Relaxed point defects in YPrSiTeO4 (Pbcm)

Each is one defect in a periodic cell, named by the atoms that it adds and removes. Nearby atoms may have rearranged, and its site needn't be the most stable one. Unless it was free, the lattice is the bulk crystal's, which may come from another functional.

Si in place of one O atom (O63Pr16Si17Te16Y16, charge +3, atomic moments summing to 0.6 μB), loosely relaxed in r2SCAN:
128
Lattice="0 7.1744 -11.4764 0 7.1744 11.4764 12.203 7.1744 0" pbc="T T T"
Si 1.996 8.343 -9.322
Pr 6.795 10.994 -8.625
Te 8.555 13.628 -8.627
Te 3.596 10.049 -8.519
Pr 11.442 14.536 -8.538
O 6.443 9.078 -7.014
O 5.74 12.616 -7.015
O 11.876 12.666 -7.037
O 0.324 9.062 -6.946
O 4.385 7.741 -6.077
O 1.685 11.312 -6.077
O 7.812 11.315 -6.094
O 10.483 14.884 -6.054
Si 0.728 5.429 -5.763
Y 8.462 9.011 -5.765
Si 5.394 8.982 -5.731
Y 3.741 12.623 -5.668
Si 6.802 12.556 -5.746
Y 9.819 12.605 -5.72
Si 11.479 16.135 -5.687
Y 2.348 9.046 -5.58
O 1.738 6.679 -5.476
O 10.536 10.244 -5.406
O 4.419 10.251 -5.395
O 7.784 13.829 -5.431
O 6.452 8.883 -4.458
O 5.773 12.474 -4.454
O 11.88 12.553 -4.484
O 0.314 8.864 -4.4
Pr 11.585 10.646 -3.036
Te 3.612 7.895 -2.853
Pr 5.469 10.548 -2.87
Te 2.505 11.452 -2.913
Te 8.617 11.514 -2.915
Pr 6.797 14.128 -2.875
Te 9.696 15.117 -2.852
Te 2.524 4.319 -2.838
Pr 0.635 6.979 -2.795
Pr 6.753 6.992 -2.814
Pr 11.524 17.73 -2.848
Te 9.807 7.905 -2.746
O 0.316 1.718 -1.33
O 5.762 5.34 -1.271
O 0.331 8.889 -1.266
O 11.846 12.41 -1.28
O 5.782 12.464 -1.295
O 6.472 16.047 -1.274
O 11.843 19.635 -1.272
O 6.432 8.895 -1.21
Si 11.038 8.74 -0.687
Y 2.431 1.989 -0.493
O 4.466 3.094 -0.359
O 10.359 10.168 -0.393
O 1.706 13.801 -0.409
O 1.657 6.597 -0.321
O 7.801 6.65 -0.3
O 4.372 10.262 -0.319
O 7.818 13.781 -0.32
O 10.486 17.383 -0.299
Y 3.745 12.623 -0.135
Si 0.68 5.323 0.007
Si 6.799 5.392 0.018
Y 3.734 5.48 -0.026
Y 2.34 9.036 -0.006
Si 5.341 9.001 0.029
Si 6.805 12.539 0.007
Y 9.816 12.486 -0.022
Si 0.71 12.56 -0.017
Si 5.411 16.147 -0.01
Y 8.47 16.088 0.01
Si 11.483 16.124 0.006
Y 9.838 19.649 0.049
Y 8.33 8.93 0.227
O 1.654 4.047 0.338
O 4.354 7.738 0.339
O 1.698 11.295 0.295
O 7.77 11.262 0.343
O 4.388 14.91 0.257
O 10.512 14.852 0.336
O 10.591 7.667 0.421
O 7.777 18.47 0.351
O 5.743 5.479 1.291
O 0.325 9.047 1.284
O 6.352 9.083 1.346
O 11.84 12.593 1.285
O 5.758 12.658 1.275
O 6.428 16.229 1.291
O 11.904 19.826 1.3
Te 2.733 13.237 2.84
Pr 11.554 14.534 2.827
Te 2.533 6.371 2.872
Pr 5.413 7.385 2.921
Te 3.516 9.972 2.895
Te 9.735 10.028 2.857
Pr 0.565 10.925 2.864
Pr 6.725 10.999 2.921
Te 8.61 13.578 2.884
Pr 5.544 14.563 2.883
Te 9.681 17.152 2.877
Pr 0.632 3.843 2.952
O 0.315 9.021 4.448
O 6.445 9.087 4.464
O 5.786 12.688 4.514
O 11.853 12.671 4.471
O 4.422 7.736 5.393
O 1.695 11.317 5.437
O 7.807 11.319 5.441
O 10.461 14.887 5.496
Si 0.702 5.396 5.742
Y 2.365 9.016 5.722
Si 5.403 9.001 5.746
Y 9.839 12.54 5.732
Si 11.494 16.126 5.739
Y 8.46 8.989 5.767
Si 6.838 12.592 5.787
Y 3.774 12.621 5.86
O 1.69 6.653 6.08
O 10.491 10.225 6.102
O 4.419 10.264 6.077
O 7.842 13.844 6.131
O 0.352 8.882 7.008
O 6.456 8.902 7.021
O 11.862 12.466 7.018
O 5.79 12.505 7.066
Te 3.663 7.874 8.508
Pr 0.713 6.898 8.55
Pr 5.515 10.564 8.624
Te 8.614 11.575 8.635

Si in place of one O atom (O63Pr16Si17Te16Y16, charge -1, atomic moments summing to 0.5 μB), loosely relaxed in r2SCAN:
128
Lattice="0 7.1744 -11.4764 0 7.1744 11.4764 12.203 7.1744 0" pbc="T T T"
Te 3.584 9.947 -8.671
Pr 6.761 10.988 -8.571
Te 8.63 13.577 -8.615
Pr 11.56 14.559 -8.62
O 6.444 9.046 -7.056
O 0.35 9.061 -7.007
O 11.858 12.64 -7.041
O 5.754 12.67 -6.981
O 4.38 7.724 -6.079
O 1.718 11.309 -6.033
O 7.766 11.3 -6.046
O 10.525 14.871 -6.031
Si 0.703 5.394 -5.766
Si 5.392 8.971 -5.788
Y 8.464 8.966 -5.755
Y 9.828 12.561 -5.757
Y 2.369 8.997 -5.735
Y 3.745 12.593 -5.69
Si 6.812 12.594 -5.7
Si 11.501 16.143 -5.732
O 4.421 10.249 -5.458
O 7.844 13.833 -5.493
O 1.683 6.662 -5.448
O 10.5 10.232 -5.429
O 0.348 8.893 -4.454
O 6.437 8.873 -4.507
O 11.861 12.486 -4.488
O 5.765 12.537 -4.423
Te 2.503 4.417 -2.887
Pr 0.632 6.975 -2.899
Pr 6.779 7 -2.896
Te 3.574 7.954 -2.901
Te 9.674 8.008 -2.87
Pr 5.459 10.531 -2.926
Pr 11.523 10.591 -2.902
Te 8.627 11.61 -2.9
Pr 11.549 17.724 -2.863
Te 2.527 11.608 -2.803
Te 9.648 15.124 -2.837
Pr 6.594 14.171 -2.567
O 0.281 1.81 -1.298
O 5.816 5.386 -1.3
O 0.34 8.855 -1.269
O 6.445 8.852 -1.293
O 11.863 12.481 -1.283
O 6.681 16.43 -1.326
O 11.787 19.603 -1.295
O 5.895 12.074 -1.238
O 4.521 3.26 -0.376
O 1.693 6.631 -0.324
O 7.822 6.695 -0.304
O 4.322 10.011 -0.341
O 10.471 10.275 -0.286
O 7.74 13.747 -0.284
O 1.423 13.925 -0.35
Si 4.444 14.493 -0.32
O 10.525 17.399 -0.296
Si 5.532 16.345 -0.093
Y 2.274 1.875 -0.038
Y 3.77 5.348 0.01
Si 0.695 5.38 -0.001
Si 6.838 5.424 -0.003
Y 2.336 8.779 0.03
Si 5.409 8.847 -0.016
Y 8.472 8.998 0.009
Si 11.467 9.018 0.002
Si 6.823 12.421 0.05
Si 0.615 12.581 -0.004
Y 9.828 12.573 -0.021
Si 11.501 16.127 0.009
Y 8.518 16.22 0.021
Y 9.817 19.781 -0.02
O 1.695 4.141 0.331
O 4.441 7.58 0.326
O 10.493 7.743 0.308
Y 3.694 12.025 0.313
O 10.501 14.877 0.334
O 7.868 18.539 0.296
O 7.913 11.247 0.399
O 1.55 11.278 0.356
O 0.299 1.925 1.287
O 5.807 5.46 1.289
O 0.339 9.001 1.295
O 6.426 9.02 1.272
O 11.864 12.644 1.283
O 6.51 16.361 1.264
O 11.78 19.814 1.289
O 5.813 12.423 1.362
Te 3.578 9.957 2.839
Pr 0.614 10.97 2.846
Pr 5.495 14.543 2.751
Pr 0.659 3.8 2.883
Te 2.525 6.397 2.875
Pr 5.466 7.357 2.886
Te 9.71 9.958 2.941
Te 2.512 13.553 2.854
Te 8.638 13.553 2.872
Pr 11.54 14.545 2.889
Te 9.691 17.159 2.895
Pr 6.81 10.92 2.95
O 5.764 12.654 4.436
O 6.434 9.01 4.492
O 0.332 9.056 4.457
O 11.883 12.639 4.478
O 1.694 11.305 5.403
O 7.772 11.295 5.419
O 10.512 14.875 5.42
O 4.363 7.729 5.452
Y 2.346 9.005 5.74
Y 9.847 12.54 5.735
Y 3.733 12.602 5.718
Si 6.809 12.585 5.712
Si 11.492 16.144 5.739
Si 0.72 5.394 5.765
Y 8.455 8.925 5.822
Si 5.387 8.964 5.773
O 4.42 10.259 6.033
O 7.816 13.832 6.03
O 1.708 6.659 6.07
O 10.514 10.224 6.091
O 0.33 8.901 7.019
O 5.762 12.532 6.99
O 11.872 12.479 7.034
O 6.415 8.868 7.057
Te 3.543 8.095 8.62
Pr 5.493 10.651 8.564
Te 8.66 11.603 8.551
Pr 0.612 6.992 8.678

Si in place of one O atom (O63Pr16Si17Te16Y16, charge -3, atomic moments summing to 0.6 μB), relaxed in r2SCAN:
128
Lattice="0 7.1744 -11.4764 0 7.1744 11.4764 12.203 7.1744 0" pbc="T T T"
Te 3.614 9.887 -8.676
Te 8.644 13.546 -8.616
Pr 11.572 14.549 -8.614
Pr 6.765 10.953 -8.547
O 6.445 9.036 -7.02
O 0.368 9.065 -7.017
O 11.858 12.619 -7.037
O 5.766 12.657 -6.975
O 10.553 14.866 -6.059
O 4.363 7.718 -5.962
O 1.741 11.297 -6.038
O 7.781 11.29 -6.036
Si 0.711 5.381 -5.767
Y 8.451 8.937 -5.759
Si 5.392 8.965 -5.758
Y 9.837 12.537 -5.759
Y 2.393 8.996 -5.733
Y 3.76 12.595 -5.671
Si 6.826 12.583 -5.696
Si 11.519 16.144 -5.745
O 4.422 10.255 -5.458
O 7.866 13.818 -5.507
O 1.673 6.658 -5.435
O 10.491 10.22 -5.442
O 0.364 8.903 -4.466
O 6.442 8.886 -4.472
O 11.868 12.463 -4.489
O 5.783 12.53 -4.42
Te 2.529 4.431 -2.906
Pr 0.647 6.974 -2.913
Pr 6.769 7.005 -2.875
Te 3.568 7.987 -2.863
Te 9.676 8.004 -2.862
Pr 11.546 10.582 -2.885
Te 8.637 11.587 -2.882
Te 9.675 15.137 -2.893
Pr 11.564 17.724 -2.862
Pr 5.486 10.586 -2.845
Te 2.54 11.603 -2.816
Pr 6.585 14.177 -2.541
O 0.307 1.77 -1.304
O 5.812 5.354 -1.294
O 0.37 8.839 -1.276
O 6.449 8.887 -1.284
O 11.879 12.486 -1.31
O 6.682 16.464 -1.346
O 11.795 19.63 -1.316
O 5.947 12.119 -1.186
O 4.484 3.198 -0.39
O 7.88 13.847 -0.414
O 1.716 6.595 -0.319
O 7.787 6.732 -0.319
O 4.304 9.995 -0.338
O 10.518 10.288 -0.303
O 1.48 13.879 -0.35
O 10.568 17.403 -0.33
Si 4.68 14.402 -0.182
Si 5.565 16.342 -0.082
Y 9.809 19.863 -0.068
Y 2.379 1.705 -0.042
Si 0.7 5.347 -0.02
Y 3.769 5.294 0.02
Si 6.849 5.428 -0.007
Y 2.356 8.741 0.045
Si 5.412 8.856 -0.002
Si 11.494 9.01 -0.004
Y 8.461 9.166 -0.032
Si 0.611 12.568 -0.015
Y 9.774 12.623 -0.048
Si 11.526 16.125 -0.005
Y 8.543 16.223 -0.033
Si 6.696 12.713 0.222
O 1.688 4.09 0.299
O 4.476 7.561 0.336
O 10.474 7.772 0.3
Y 3.665 12.028 0.321
O 10.523 14.882 0.315
O 7.924 18.579 0.255
O 1.511 11.248 0.352
O 7.875 11.432 0.472
O 6.586 16.452 1.239
O 0.329 1.875 1.277
O 5.82 5.421 1.289
O 0.352 8.981 1.29
O 6.446 9.016 1.271
O 11.882 12.631 1.269
O 11.771 19.833 1.268
O 5.607 12.078 1.447
Pr 5.598 14.437 2.61
Pr 0.702 3.767 2.831
Te 3.538 9.899 2.85
Pr 0.62 10.96 2.831
Te 2.549 6.343 2.86
Pr 5.477 7.337 2.878
Te 9.734 9.954 2.915
Pr 6.814 10.884 2.939
Te 2.507 13.545 2.875
Te 8.651 13.537 2.893
Pr 11.562 14.513 2.871
Te 9.698 17.141 2.881
O 0.325 9.045 4.449
O 6.459 8.982 4.477
O 5.768 12.62 4.459
O 11.899 12.608 4.452
O 4.389 7.718 5.407
O 1.703 11.296 5.399
O 7.793 11.283 5.443
O 10.519 14.857 5.432
Si 0.732 5.373 5.739
Y 2.357 9.001 5.728
Y 9.859 12.524 5.716
Y 3.756 12.61 5.696
Si 6.818 12.569 5.722
Si 11.488 16.136 5.731
Y 8.47 8.912 5.801
Si 5.401 8.957 5.751
O 1.704 6.65 6.035
O 4.448 10.264 5.987
O 7.819 13.822 6.04
O 10.524 10.221 6.065
O 0.325 8.902 7.009
O 6.431 8.872 7.033
O 5.776 12.526 7.009
O 11.888 12.464 7.012
Te 3.498 8.121 8.485
Pr 5.487 10.634 8.548
Te 8.671 11.613 8.545
Pr 0.643 6.994 8.639

Si in place of one Te atom (O64Pr16Si17Te15Y16, charge -2), relaxed in r2SCAN:
128
Lattice="0 7.1744 -11.4764 0 7.1744 11.4764 12.203 7.1744 0" pbc="T T T"
Te 3.641 10.009 -8.613
Pr 6.791 10.979 -8.61
Te 8.625 13.596 -8.61
Pr 11.568 14.587 -8.611
O 0.349 9.05 -7.006
O 6.456 9.044 -7.022
O 5.786 12.624 -7.039
O 11.858 12.659 -7.022
O 4.423 7.691 -6.077
O 7.808 11.3 -6.065
O 10.508 14.889 -6.058
O 1.677 11.265 -6.048
Y 3.698 12.529 -5.943
Si 5.401 8.959 -5.751
Y 9.836 12.566 -5.755
Si 0.708 5.388 -5.748
Y 2.368 8.946 -5.744
Y 8.476 8.962 -5.748
Si 6.807 12.559 -5.746
Si 11.501 16.151 -5.736
O 1.701 6.646 -5.424
O 4.409 10.219 -5.439
O 10.511 10.24 -5.423
O 7.795 13.826 -5.428
O 0.337 8.888 -4.452
O 6.444 8.888 -4.469
O 5.764 12.475 -4.476
O 11.864 12.483 -4.471
Te 2.513 4.389 -2.872
Pr 0.66 6.979 -2.854
Pr 6.736 6.975 -2.86
Te 3.584 7.986 -2.888
Te 9.672 7.969 -2.873
Pr 5.433 10.577 -2.905
Pr 11.566 10.561 -2.892
Te 2.512 11.565 -2.875
Te 8.621 11.561 -2.888
Pr 6.735 14.15 -2.885
Te 9.672 15.142 -2.879
Pr 11.565 17.735 -2.853
O 0.337 1.713 -1.293
O 5.765 5.3 -1.268
O 0.347 8.884 -1.267
O 6.444 8.906 -1.296
O 5.763 12.462 -1.284
O 11.859 12.46 -1.304
O 6.444 16.062 -1.276
O 11.864 19.658 -1.274
O 1.674 6.623 -0.357
O 4.408 3.043 -0.307
O 7.797 6.652 -0.317
O 4.386 10.219 -0.315
O 10.504 10.232 -0.329
O 1.702 13.82 -0.32
O 7.788 13.82 -0.325
O 10.509 17.415 -0.323
Y 2.367 1.773 -0.002
Si 0.698 5.359 -0.018
Si 6.808 5.385 0.001
Si 5.399 8.976 -0.014
Y 8.462 8.964 0.015
Si 11.5 8.976 -0.009
Y 3.727 12.504 0.009
Si 6.81 12.548 -0.008
Si 0.709 12.562 0.002
Y 9.839 12.553 -0.005
Si 5.4 16.133 0.005
Y 8.476 16.135 0.001
Si 11.495 16.149 -0.004
Y 9.837 19.74 0.012
Y 3.698 5.356 0.199
Y 2.372 8.822 0.156
O 1.679 4.091 0.303
O 4.44 7.689 0.292
O 10.507 7.714 0.311
O 1.685 11.3 0.348
O 7.81 11.293 0.303
O 4.422 14.865 0.331
O 10.509 14.88 0.29
O 7.808 18.475 0.32
O 11.834 12.609 1.236
O 0.349 1.875 1.261
O 5.786 5.45 1.295
O 0.322 9.072 1.283
O 6.435 9.067 1.264
O 5.768 12.619 1.273
O 6.456 16.219 1.276
O 11.86 19.833 1.278
Pr 0.738 3.88 2.866
Si 2.509 6.409 2.865
Pr 5.252 7.336 2.867
Te 3.591 10.048 2.867
Te 9.705 10 2.866
Pr 6.763 10.941 2.866
Pr 0.638 10.995 2.866
Te 2.522 13.6 2.868
Te 8.65 13.569 2.865
Pr 5.472 14.537 2.866
Pr 11.726 14.5 2.866
Te 9.698 17.129 2.865
O 0.324 9.072 4.447
O 6.436 9.067 4.468
O 5.767 12.619 4.458
O 11.833 12.609 4.495
O 4.442 7.689 5.44
O 1.684 11.301 5.381
O 7.809 11.293 5.429
O 10.51 14.881 5.439
Y 2.373 8.82 5.576
Si 0.697 5.358 5.749
Si 5.4 8.976 5.747
Y 8.462 8.965 5.717
Y 3.726 12.502 5.72
Si 6.809 12.549 5.739
Y 9.839 12.556 5.738
Si 11.497 16.149 5.734
O 4.388 10.22 6.047
O 1.673 6.623 6.087
O 10.505 10.233 6.061
O 7.787 13.821 6.056
O 0.347 8.883 6.998
O 6.445 8.906 7.028
O 5.762 12.462 7.015
O 11.858 12.458 7.036
Pr 0.658 6.979 8.584
Te 3.585 7.982 8.615
Pr 5.433 10.574 8.637
Te 8.621 11.559 8.617

Si in place of one Te atom (O64Pr16Si17Te15Y16, charge -1, atomic moments summing to 0.4 μB), loosely relaxed in r2SCAN:
128
Lattice="0 7.1744 -11.4764 0 7.1744 11.4764 12.203 7.1744 0" pbc="T T T"
Te 3.604 10.083 -8.61
Pr 6.795 10.975 -8.61
Te 8.638 13.567 -8.612
Pr 11.562 14.569 -8.61
O 0.345 9.051 -7.016
O 6.45 9.06 -7.027
O 5.802 12.624 -7.021
O 11.865 12.644 -7.027
O 4.412 7.718 -6.093
O 7.821 11.292 -6.051
O 10.511 14.884 -6.06
O 1.672 11.275 -6.025
Y 3.717 12.568 -5.873
Si 5.399 8.977 -5.752
Si 0.709 5.385 -5.749
Y 2.364 8.99 -5.736
Y 8.476 8.963 -5.743
Si 6.823 12.553 -5.731
Y 9.844 12.562 -5.747
Si 11.498 16.148 -5.742
O 1.694 6.65 -5.429
O 4.413 10.236 -5.426
O 10.517 10.232 -5.428
O 7.809 13.822 -5.421
O 0.336 8.891 -4.459
O 6.443 8.889 -4.472
O 5.778 12.476 -4.46
O 11.865 12.476 -4.472
Te 2.505 4.374 -2.885
Pr 0.645 6.974 -2.872
Pr 6.747 6.976 -2.869
Te 3.582 7.967 -2.91
Te 9.685 7.971 -2.872
Pr 5.446 10.573 -2.898
Pr 11.554 10.563 -2.876
Te 2.505 11.549 -2.86
Te 8.622 11.553 -2.871
Pr 6.747 14.151 -2.876
Te 9.683 15.144 -2.878
Pr 11.552 17.737 -2.869
O 0.336 1.716 -1.286
O 5.778 5.301 -1.284
O 0.339 8.888 -1.288
O 6.438 8.901 -1.294
O 5.76 12.474 -1.282
O 11.859 12.478 -1.297
O 6.443 16.063 -1.273
O 11.866 19.652 -1.274
O 4.412 3.061 -0.32
O 1.68 6.65 -0.336
O 7.81 6.647 -0.325
O 4.395 10.233 -0.314
O 10.505 10.234 -0.321
O 1.696 13.825 -0.315
O 7.787 13.819 -0.318
O 10.516 17.406 -0.317
Y 2.364 1.816 -0.009
Si 0.703 5.38 -0.012
Si 6.824 5.378 -0.014
Y 2.369 8.941 -0.007
Si 5.391 8.97 -0.013
Y 8.459 8.965 0.006
Si 11.498 8.974 -0.004
Si 0.71 12.56 0.004
Y 3.73 12.561 -0.02
Si 6.804 12.551 0
Y 9.834 12.556 -0.008
Y 8.476 16.138 -0.003
Si 11.499 16.136 -0.006
Si 5.399 16.151 0.007
Y 9.845 19.736 0.002
Y 3.717 5.394 0.13
O 1.672 4.101 0.28
O 4.408 7.698 0.266
O 10.51 7.709 0.313
O 1.696 11.298 0.336
O 7.794 11.289 0.312
O 4.412 14.892 0.348
O 10.507 14.874 0.294
O 7.823 18.467 0.306
O 11.839 12.623 1.249
O 0.345 1.876 1.27
O 5.803 5.449 1.277
O 0.348 9.036 1.267
O 6.425 9.05 1.268
O 5.754 12.625 1.277
O 6.45 16.236 1.282
O 11.866 19.819 1.281
Pr 0.666 3.843 2.866
Si 2.63 6.184 2.866
Pr 5.363 7.3 2.867
Te 3.502 9.842 2.866
Te 9.677 9.98 2.867
Pr 6.727 10.934 2.866
Pr 0.637 10.963 2.866
Te 2.531 13.559 2.867
Te 8.643 13.558 2.864
Pr 11.674 14.497 2.866
Pr 5.464 14.559 2.865
Te 9.712 17.109 2.866
O 0.349 9.037 4.464
O 6.425 9.05 4.463
O 5.754 12.625 4.455
O 11.839 12.622 4.482
O 1.695 11.299 5.394
O 7.793 11.289 5.42
O 10.509 14.874 5.435
O 4.41 7.698 5.466
Si 0.702 5.38 5.744
Y 2.37 8.94 5.737
Si 5.392 8.97 5.745
Y 8.46 8.966 5.726
Si 6.803 12.551 5.732
Y 9.833 12.556 5.739
Si 11.5 16.137 5.737
Y 3.73 12.56 5.751
O 4.396 10.234 6.045
O 7.787 13.819 6.049
O 1.678 6.65 6.069
O 10.505 10.233 6.052
O 0.34 8.888 7.019
O 6.439 8.9 7.025
O 5.76 12.474 7.014
O 11.858 12.477 7.028
Pr 0.647 6.974 8.601
Te 3.58 7.965 8.637
Pr 5.448 10.573 8.63
Te 8.622 11.553 8.603

Si in place of one Pr atom (O64Pr15Si17Te16Y16, charge +1), loosely relaxed in r2SCAN:
128
Lattice="0 7.1744 -11.4764 0 7.1744 11.4764 12.203 7.1744 0" pbc="T T T"
Te 3.214 9.018 -8.612
Pr 6.795 11.073 -8.609
Te 8.613 13.624 -8.61
Pr 11.531 14.585 -8.609
O 6.368 8.964 -7.193
O 0.293 9.036 -6.983
O 5.753 12.674 -7.046
O 11.882 12.688 -7.035
O 1.705 11.281 -6.094
O 7.75 11.28 -6.134
O 10.468 14.879 -6.037
O 4.342 7.683 -5.875
Si 5.353 8.934 -5.825
Si 6.795 12.561 -5.763
Si 0.719 5.418 -5.744
Y 8.487 8.959 -5.728
Y 3.732 12.629 -5.702
Y 9.835 12.58 -5.747
Si 11.465 16.131 -5.703
Y 2.339 9.012 -5.582
O 4.405 10.254 -5.624
O 10.512 10.234 -5.453
O 1.702 6.68 -5.429
O 7.786 13.816 -5.434
O 6.442 8.928 -4.581
O 5.753 12.474 -4.485
O 11.868 12.496 -4.471
O 0.304 8.872 -4.418
Te 8.631 11.558 -2.967
Pr 6.767 6.981 -2.854
Te 9.69 7.967 -2.898
Pr 5.473 10.549 -2.913
Pr 11.544 10.561 -2.895
Te 2.515 11.511 -2.911
Pr 6.763 14.159 -2.891
Te 2.516 4.33 -2.83
Pr 0.643 6.959 -2.837
Te 3.587 7.937 -2.808
Te 9.682 15.138 -2.848
Pr 11.543 17.738 -2.848
O 5.815 12.454 -1.41
O 0.301 1.696 -1.326
O 5.753 5.299 -1.258
O 0.338 8.897 -1.267
O 6.436 8.902 -1.277
O 11.879 12.454 -1.27
O 11.867 19.672 -1.271
O 6.443 16.104 -1.163
O 10.491 10.227 -0.363
O 4.388 10.256 -0.364
O 7.804 13.808 -0.37
O 1.685 6.646 -0.293
O 7.787 6.641 -0.308
O 1.703 13.856 -0.312
O 10.512 17.409 -0.29
Y 2.338 1.84 -0.168
O 4.405 3.079 -0.119
Si 6.84 12.506 -0.1
Y 3.808 12.619 -0.077
Si 0.712 5.367 0.02
Si 6.795 5.386 0.021
Y 3.733 5.455 -0.04
Si 5.384 9.015 -0.002
Y 8.45 8.995 0.016
Si 11.464 8.956 -0.04
Y 2.361 9.053 -0.035
Si 0.72 12.594 0.001
Y 9.846 12.552 -0.043
Y 8.488 16.134 -0.018
Si 11.5 16.142 0.016
Y 9.836 19.755 0.004
O 4.343 14.856 0.129
Si 5.352 16.107 0.079
O 7.89 11.284 0.181
O 10.466 7.704 0.292
O 1.692 11.324 0.32
O 10.515 14.876 0.329
O 1.705 4.106 0.351
O 4.392 7.762 0.37
O 7.749 18.454 0.392
O 5.765 12.477 1.113
O 0.292 1.862 1.24
O 5.753 5.499 1.303
O 0.339 9.049 1.297
O 6.415 9.128 1.283
O 11.862 12.622 1.289
O 11.882 19.863 1.292
O 6.368 16.135 1.449
Pr 0.612 3.728 2.867
Te 2.629 6.166 2.868
Pr 5.45 7.454 2.867
Te 9.639 10.044 2.867
Te 3.495 10.079 2.868
Pr 0.553 10.979 2.866
Pr 6.638 11.114 2.866
Te 2.905 13.394 2.865
Te 8.562 13.62 2.867
Pr 11.565 14.522 2.868
Si 6.021 14.936 2.863
Te 9.659 17.143 2.867
O 0.34 9.05 4.437
O 6.416 9.128 4.449
O 11.861 12.622 4.445
O 5.765 12.475 4.62
O 4.394 7.762 5.362
O 1.693 11.324 5.415
O 10.516 14.876 5.403
O 7.892 11.283 5.554
Si 0.712 5.366 5.714
Si 5.385 9.016 5.734
Y 8.451 8.996 5.715
Si 11.501 16.142 5.718
Y 2.363 9.052 5.769
Si 6.84 12.505 5.832
Y 3.809 12.618 5.809
Y 9.846 12.552 5.78
O 1.684 6.645 6.027
O 10.492 10.227 6.096
O 4.389 10.257 6.096
O 7.803 13.807 6.103
O 0.339 8.896 7.001
O 6.437 8.903 7.008
O 11.878 12.455 7.005
O 5.815 12.453 7.143
Te 3.592 7.944 8.542
Pr 0.645 6.959 8.57
Pr 5.476 10.549 8.644
Te 8.625 11.557 8.703

Si in place of one Y atom (O64Pr16Si17Te16Y15, charge +1), loosely relaxed in r2SCAN:
128
Lattice="0 7.1744 -11.4764 0 7.1744 11.4764 12.203 7.1744 0" pbc="T T T"
Te 3.159 9.461 -8.697
Pr 11.503 14.558 -8.674
Pr 6.771 11.011 -8.586
Te 8.619 13.546 -8.605
O 6.394 9.084 -7.062
O 0.288 8.959 -6.968
O 5.816 12.642 -6.974
O 11.886 12.68 -7.041
O 4.372 7.728 -6.025
O 1.619 11.254 -6.016
O 7.836 11.285 -6.041
O 10.441 14.857 -5.983
Si 0.718 5.417 -5.755
Si 5.365 8.994 -5.77
Y 8.459 9.008 -5.72
Si 6.849 12.544 -5.699
Y 9.854 12.574 -5.724
Si 11.459 16.092 -5.69
Y 2.325 9.038 -5.608
Y 3.783 12.635 -5.594
O 4.364 10.261 -5.501
O 1.718 6.666 -5.417
O 10.531 10.235 -5.418
O 7.824 13.812 -5.381
O 6.41 8.925 -4.486
O 11.884 12.489 -4.473
O 0.307 8.84 -4.411
O 5.809 12.441 -4.419
Te 2.522 4.3 -2.905
Pr 0.632 6.947 -2.853
Pr 6.773 6.98 -2.907
Te 9.661 7.948 -2.914
Pr 11.516 10.53 -2.88
Te 2.48 11.441 -2.883
Te 8.617 11.557 -2.862
Pr 11.528 17.729 -2.88
Te 3.608 7.887 -2.818
Pr 5.47 10.549 -2.828
Pr 6.774 14.148 -2.84
Te 9.688 15.13 -2.809
O 0.133 1.713 -1.354
O 5.81 5.273 -1.329
O 0.337 8.883 -1.269
O 6.426 8.876 -1.266
O 5.779 12.472 -1.294
O 6.428 16.187 -1.269
O 11.811 19.567 -1.271
O 11.925 12.45 -1.246
O 7.822 6.647 -0.368
O 1.645 13.693 -0.44
O 4.413 10.262 -0.328
O 10.418 10.253 -0.291
O 7.765 13.836 -0.291
O 10.498 17.371 -0.284
Si 2.551 2.583 -0.202
O 4.32 3.097 -0.208
Y 3.831 5.637 -0.185
O 1.721 6.689 -0.229
Y 3.715 12.8 -0.161
Y 2.361 9.106 -0.057
Si 0.762 5.398 0.025
Si 6.858 5.372 -0.044
Si 5.393 9.008 0.02
Y 8.457 8.977 -0.014
Si 11.45 8.995 0.005
Si 0.674 12.487 -0.005
Si 6.8 12.542 0.006
Y 9.84 12.541 -0.023
Si 11.498 16.113 0.015
Si 5.396 16.179 0.015
Y 8.476 16.181 -0.004
Y 9.837 19.755 -0.029
O 1.865 4.166 0.209
O 10.462 7.705 0.312
O 7.809 11.292 0.298
O 7.86 18.478 0.284
O 4.39 7.756 0.371
O 1.664 11.256 0.403
O 4.668 14.794 0.357
O 10.531 14.837 0.351
O 5.818 5.484 1.222
O 0.335 9.019 1.306
O 6.433 9.061 1.295
O 5.767 12.567 1.292
O 11.961 12.587 1.32
O 6.422 16.374 1.303
O 11.851 19.801 1.288
O 0.129 1.984 1.36
Te 2.612 13.737 2.795
Pr 5.633 14.523 2.763
Te 2.966 5.494 2.853
Pr 5.484 7.354 2.879
Te 3.496 9.863 2.891
Te 9.564 9.902 2.928
Pr 6.705 10.937 2.877
Pr 0.605 10.955 2.877
Te 8.666 13.489 2.859
Pr 11.539 14.54 2.871
Te 9.674 17.12 2.88
Pr 0.395 3.693 3.003
O 6.442 9.038 4.447
O 5.758 12.659 4.433
O 0.34 9.03 4.456
O 11.863 12.685 4.473
O 4.399 7.701 5.349
O 1.719 11.346 5.359
O 7.786 11.311 5.42
O 10.49 14.892 5.406
Si 5.392 8.949 5.714
Y 3.749 12.639 5.738
Si 6.805 12.577 5.712
Si 11.501 16.13 5.745
Si 0.714 5.408 5.753
Y 2.364 9.006 5.805
Y 8.455 8.989 5.777
Y 9.843 12.622 5.802
O 1.754 6.655 5.921
O 7.779 13.85 6.028
O 4.423 10.222 6.056
O 10.526 10.229 6.081
O 0.347 8.865 7.02
O 6.442 8.863 6.992
O 5.754 12.499 6.989
O 11.887 12.543 7.043
Pr 5.478 10.545 8.505
Te 3.672 7.816 8.564
Te 8.608 11.539 8.567
Pr 0.669 7.006 8.769
